Relaxed structures: Fm-3m Li3Sb(100) on Pnna GeAsSe(001)

5 cells of Li3Sb(100) on 2 of GeAsSe(001), with [031] along [100]; the film is strained by −1.2% and −1.3% in the plane and +1.6% along its normal. The learned potential PET-MAD placed the film on the substrate, for up to three pairs of terminations. DFT then relaxed up to 6 Å on each side of the interface, with the rest of the substrate held and the rest of the film rigid, and the same atoms of each slab alone.

The interface (32 As, 32 Ge, 105 Li, 35 Sb and 32 Se atoms), relaxed in r2SCAN+rVV10:
236
Lattice="10.1823 0 0 0 10.1889 0 0 0 60.48" pbc="T T F"
Se 4.739 1.583 7.306
Se 9.83 1.583 7.306
Se 2.9 8.609 7.304
Se 7.992 8.609 7.304
As 2.148 4.232 7.582
As 7.239 4.232 7.582
As 0.402 5.965 7.58
As 5.493 5.965 7.58
Ge 3.823 0 8.788
Ge 8.914 0 8.788
Ge 1.03 2.556 8.98
Ge 6.122 2.556 8.98
Ge 1.521 7.64 8.982
Ge 6.612 7.64 8.982
Ge 3.821 5.096 9.184
Ge 8.912 5.096 9.184
As 2.145 0.879 10.38
As 7.237 0.879 10.38
As 0.406 9.315 10.386
As 5.497 9.315 10.386
Se 4.718 3.491 10.66
Se 9.809 3.491 10.66
Se 2.925 6.698 10.659
Se 8.016 6.698 10.659
Se 2.181 3.502 13.283
Se 7.272 3.502 13.283
Se 0.365 6.687 13.283
Se 5.456 6.687 13.283
As 4.691 0.873 13.518
As 9.783 0.873 13.518
As 2.945 9.316 13.518
As 8.037 9.316 13.518
Ge 1.273 5.094 14.769
Ge 6.364 5.094 14.769
Ge 3.595 2.547 14.944
Ge 8.687 2.547 14.944
Ge 4.041 7.642 14.944
Ge 9.133 7.642 14.944
Ge 1.273 0 15.12
Ge 6.364 0 15.12
As 4.691 4.222 16.37
As 9.783 4.222 16.37
As 2.945 5.967 16.37
As 8.037 5.967 16.37
Se 2.181 1.592 16.605
Se 7.272 1.592 16.605
Se 0.365 8.597 16.605
Se 5.456 8.597 16.605
Se 4.726 1.592 19.204
Se 9.818 1.592 19.204
Se 2.91 8.597 19.204
Se 8.002 8.597 19.204
As 2.146 4.222 19.439
As 7.237 4.222 19.439
As 0.4 5.967 19.439
As 5.491 5.967 19.439
Ge 3.818 0 20.69
Ge 8.909 0 20.69
Ge 1.05 2.547 20.866
Ge 6.141 2.547 20.866
Ge 1.496 7.642 20.866
Ge 6.587 7.642 20.866
Ge 3.818 5.094 21.041
Ge 8.909 5.094 21.041
As 2.146 0.873 22.292
As 7.237 0.873 22.292
As 0.4 9.316 22.292
As 5.491 9.316 22.292
Se 4.726 3.502 22.527
Se 9.818 3.502 22.527
Se 2.91 6.687 22.527
Se 8.002 6.687 22.527
Se 2.218 3.559 25
Se 7.248 3.442 25.091
Se 5.452 6.787 25.095
Se 0.385 6.901 25.217
As 4.752 0.871 25.428
As 9.864 0.859 25.446
As 2.962 9.38 25.482
As 8.035 9.406 25.472
Ge 6.384 5.137 26.51
Ge 1.345 5.163 26.499
Ge 3.629 2.649 26.692
Ge 8.739 2.602 26.742
Ge 4.105 7.69 26.837
Ge 9.103 7.725 26.917
Ge 1.312 0.028 27.136
Ge 6.414 0.114 27.12
As 9.829 4.324 28.08
As 4.753 4.28 28.171
As 8.001 5.926 28.202
As 2.975 5.951 28.168
Se 2.213 1.825 28.457
Se 5.593 8.54 28.533
Se 7.458 1.766 28.618
Se 0.257 8.688 28.72
Li 9.033 0.272 30.144
Li 1.301 6.671 30.237
Li 7.144 4.342 30.357
Li 0.147 3.431 30.458
Li 3.319 1.954 30.772
Li 4.79 9.204 30.857
Sb 9.312 5.549 31.827
Sb 0.893 1.349 31.936
Li 6.025 6.675 31.872
Sb 5.172 3.525 32.036
Li 10.158 8.567 32.002
Sb 7.249 9.474 32.028
Li 2.429 4.63 32.137
Sb 3.153 7.427 32.065
Li 8.035 2.165 32.218
Li 5.925 1.251 33.493
Li 2.213 9.627 33.47
Li 3.113 2.349 33.597
Li 0.06 3.47 33.564
Li 7.239 4.541 33.562
Li 1.076 6.5 33.621
Li 8.232 7.462 33.641
Li 5.131 8.587 33.644
Li 9.216 0.325 33.699
Li 4.23 5.519 33.782
Li 1.069 1.397 35.236
Li 5.241 3.37 35.165
Li 3.055 7.591 35.195
Li 7.176 9.559 35.202
Sb 8.189 2.433 35.27
Sb 2.094 4.439 35.287
Li 9.258 5.461 35.31
Sb 6.223 6.514 35.333
Sb 0.095 8.524 35.303
Sb 4.109 0.382 35.361
Li 9.233 0.383 36.948
Li 6.178 1.401 36.948
Li 3.124 2.42 36.948
Li 0.069 3.439 36.948
Li 7.197 4.458 36.948
Li 4.142 5.477 36.948
Li 1.087 6.496 36.948
Li 8.215 7.515 36.948
Li 5.16 8.534 36.948
Li 2.106 9.553 36.948
Li 4.142 0.383 38.606
Sb 1.087 1.401 38.606
Li 8.215 2.42 38.606
Sb 5.16 3.439 38.606
Li 2.106 4.458 38.606
Sb 9.233 5.477 38.606
Li 6.178 6.496 38.606
Sb 3.124 7.515 38.606
Li 0.069 8.534 38.606
Sb 7.197 9.553 38.606
Li 9.233 0.383 40.263
Li 6.178 1.401 40.263
Li 3.124 2.42 40.263
Li 0.069 3.439 40.263
Li 7.197 4.458 40.263
Li 4.142 5.477 40.263
Li 1.087 6.496 40.263
Li 8.215 7.515 40.263
Li 5.16 8.534 40.263
Li 2.106 9.553 40.263
Sb 4.142 0.383 41.921
Li 1.087 1.401 41.921
Sb 8.215 2.42 41.921
Li 5.16 3.439 41.921
Sb 2.106 4.458 41.921
Li 9.233 5.477 41.921
Sb 6.178 6.496 41.921
Li 3.124 7.515 41.921
Sb 0.069 8.534 41.921
Li 7.197 9.553 41.921
Li 9.233 0.383 43.578
Li 6.178 1.401 43.578
Li 3.124 2.42 43.578
Li 0.069 3.439 43.578
Li 7.197 4.458 43.578
Li 4.142 5.477 43.578
Li 1.087 6.496 43.578
Li 8.215 7.515 43.578
Li 5.16 8.534 43.578
Li 2.106 9.553 43.578
Li 4.142 0.383 45.236
Sb 1.087 1.401 45.236
Li 8.215 2.42 45.236
Sb 5.16 3.439 45.236
Li 2.106 4.458 45.236
Sb 9.233 5.477 45.236
Li 6.178 6.496 45.236
Sb 3.124 7.515 45.236
Li 0.069 8.534 45.236
Sb 7.197 9.553 45.236
Li 9.233 0.383 46.893
Li 6.178 1.401 46.893
Li 3.124 2.42 46.893
Li 0.069 3.439 46.893
Li 7.197 4.458 46.893
Li 4.142 5.477 46.893
Li 1.087 6.496 46.893
Li 8.215 7.515 46.893
Li 5.16 8.534 46.893
Li 2.106 9.553 46.893
Sb 4.142 0.383 48.502
Li 1.087 1.399 48.519
Sb 8.215 2.421 48.502
Li 5.16 3.437 48.519
Sb 2.105 4.459 48.502
Li 9.233 5.474 48.519
Sb 6.178 6.497 48.502
Li 3.123 7.512 48.519
Sb 0.069 8.534 48.502
Li 7.196 9.55 48.519
Li 9.235 0.383 50.13
Li 3.125 2.421 50.13
Li 7.198 4.459 50.13
Li 1.089 6.497 50.13
Li 5.162 8.534 50.13
Li 6.18 1.405 50.159
Li 0.071 3.442 50.159
Li 4.144 5.48 50.159
Li 8.217 7.518 50.159
Li 2.107 9.556 50.159
Li 4.144 0.381 51.543
Li 8.217 2.419 51.543
Li 2.107 4.457 51.543
Li 6.18 6.495 51.543
Li 0.071 8.532 51.543
Sb 1.09 1.406 51.844
Sb 5.163 3.444 51.844
Sb 9.236 5.482 51.844
Sb 3.127 7.52 51.844
Sb 7.2 9.557 51.844
Li 9.242 0.382 53.245
Li 3.133 2.42 53.245
Li 7.206 4.458 53.245
Li 1.096 6.495 53.245
Li 5.169 8.533 53.245

The strained slab of Fm-3m Li3Sb(100) alone (105 Li and 35 Sb atoms), relaxed in r2SCAN+rVV10:
140
Lattice="10.1823 0 0 0 10.1889 0 0 0 35.84" pbc="T T F"
Li 9.115 0.261 6.526
Li 1.178 6.669 6.549
Li 7.125 4.553 6.563
Li 0.102 3.482 6.674
Li 3.396 2.048 6.848
Li 4.843 9.155 7.011
Sb 1 1.345 7.848
Sb 9.25 5.6 7.826
Sb 5.203 3.556 8.061
Li 5.997 6.679 8.135
Sb 3.14 7.441 8.101
Sb 7.244 9.502 8.092
Li 2.574 4.659 8.194
Li 7.849 2.213 8.331
Li 0.071 8.572 8.337
Li 5.854 1.249 9.529
Li 2.278 9.656 9.521
Li 0.066 3.467 9.58
Li 9.245 0.414 9.726
Li 3.123 2.372 9.669
Li 7.247 4.557 9.661
Li 1.079 6.45 9.685
Li 8.217 7.497 9.719
Li 5.121 8.606 9.765
Li 4.23 5.527 9.866
Sb 8.206 2.452 11.301
Li 5.248 3.373 11.273
Sb 2.089 4.441 11.317
Li 3.032 7.598 11.29
Sb 0.104 8.551 11.314
Li 7.202 9.614 11.277
Sb 4.104 0.404 11.416
Li 1.099 1.416 11.401
Sb 6.229 6.528 11.372
Li 9.254 5.455 11.454
Li 9.238 0.397 12.983
Li 6.184 1.416 12.983
Li 3.129 2.435 12.983
Li 0.074 3.454 12.983
Li 7.202 4.473 12.983
Li 4.147 5.492 12.983
Li 1.092 6.511 12.983
Li 8.22 7.53 12.983
Li 5.165 8.548 12.983
Li 2.111 9.567 12.983
Li 4.147 0.397 14.641
Sb 1.092 1.416 14.641
Li 8.22 2.435 14.641
Sb 5.165 3.454 14.641
Li 2.111 4.473 14.641
Sb 9.238 5.492 14.641
Li 6.184 6.511 14.641
Sb 3.129 7.53 14.641
Li 0.074 8.548 14.641
Sb 7.202 9.567 14.641
Li 9.238 0.397 16.298
Li 6.184 1.416 16.298
Li 3.129 2.435 16.298
Li 0.074 3.454 16.298
Li 7.202 4.473 16.298
Li 4.147 5.492 16.298
Li 1.092 6.511 16.298
Li 8.22 7.53 16.298
Li 5.165 8.548 16.298
Li 2.111 9.567 16.298
Sb 4.147 0.397 17.956
Li 1.092 1.416 17.956
Sb 8.22 2.435 17.956
Li 5.165 3.454 17.956
Sb 2.111 4.473 17.956
Li 9.238 5.492 17.956
Sb 6.184 6.511 17.956
Li 3.129 7.53 17.956
Sb 0.074 8.548 17.956
Li 7.202 9.567 17.956
Li 9.238 0.397 19.613
Li 6.184 1.416 19.613
Li 3.129 2.435 19.613
Li 0.074 3.454 19.613
Li 7.202 4.473 19.613
Li 4.147 5.492 19.613
Li 1.092 6.511 19.613
Li 8.22 7.53 19.613
Li 5.165 8.548 19.613
Li 2.111 9.567 19.613
Li 4.147 0.397 21.271
Sb 1.092 1.416 21.271
Li 8.22 2.435 21.271
Sb 5.165 3.454 21.271
Li 2.111 4.473 21.271
Sb 9.238 5.492 21.271
Li 6.184 6.511 21.271
Sb 3.129 7.53 21.271
Li 0.074 8.548 21.271
Sb 7.202 9.567 21.271
Li 9.238 0.397 22.928
Li 6.184 1.416 22.928
Li 3.129 2.435 22.928
Li 0.074 3.454 22.928
Li 7.202 4.473 22.928
Li 4.147 5.492 22.928
Li 1.092 6.511 22.928
Li 8.22 7.53 22.928
Li 5.165 8.548 22.928
Li 2.111 9.567 22.928
Sb 4.147 0.398 24.538
Sb 8.22 2.436 24.538
Sb 2.111 4.474 24.538
Sb 6.183 6.512 24.538
Sb 0.074 8.549 24.538
Li 1.092 1.414 24.554
Li 5.165 3.451 24.554
Li 9.238 5.489 24.554
Li 3.128 7.527 24.554
Li 7.201 9.565 24.554
Li 9.24 0.398 26.165
Li 6.185 1.419 26.194
Li 3.13 2.436 26.165
Li 0.076 3.457 26.194
Li 7.203 4.474 26.165
Li 4.149 5.495 26.194
Li 1.094 6.511 26.165
Li 8.222 7.533 26.194
Li 5.167 8.549 26.165
Li 2.112 9.57 26.194
Li 4.149 0.396 27.578
Li 8.222 2.434 27.578
Li 2.113 4.472 27.578
Li 6.186 6.509 27.578
Li 0.076 8.547 27.578
Sb 1.095 1.421 27.879
Sb 5.168 3.459 27.879
Sb 9.241 5.497 27.879
Sb 3.132 7.535 27.879
Sb 7.205 9.572 27.879
Li 9.247 0.397 29.28
Li 3.138 2.435 29.28
Li 7.211 4.472 29.28
Li 1.101 6.51 29.28
Li 5.174 8.548 29.28
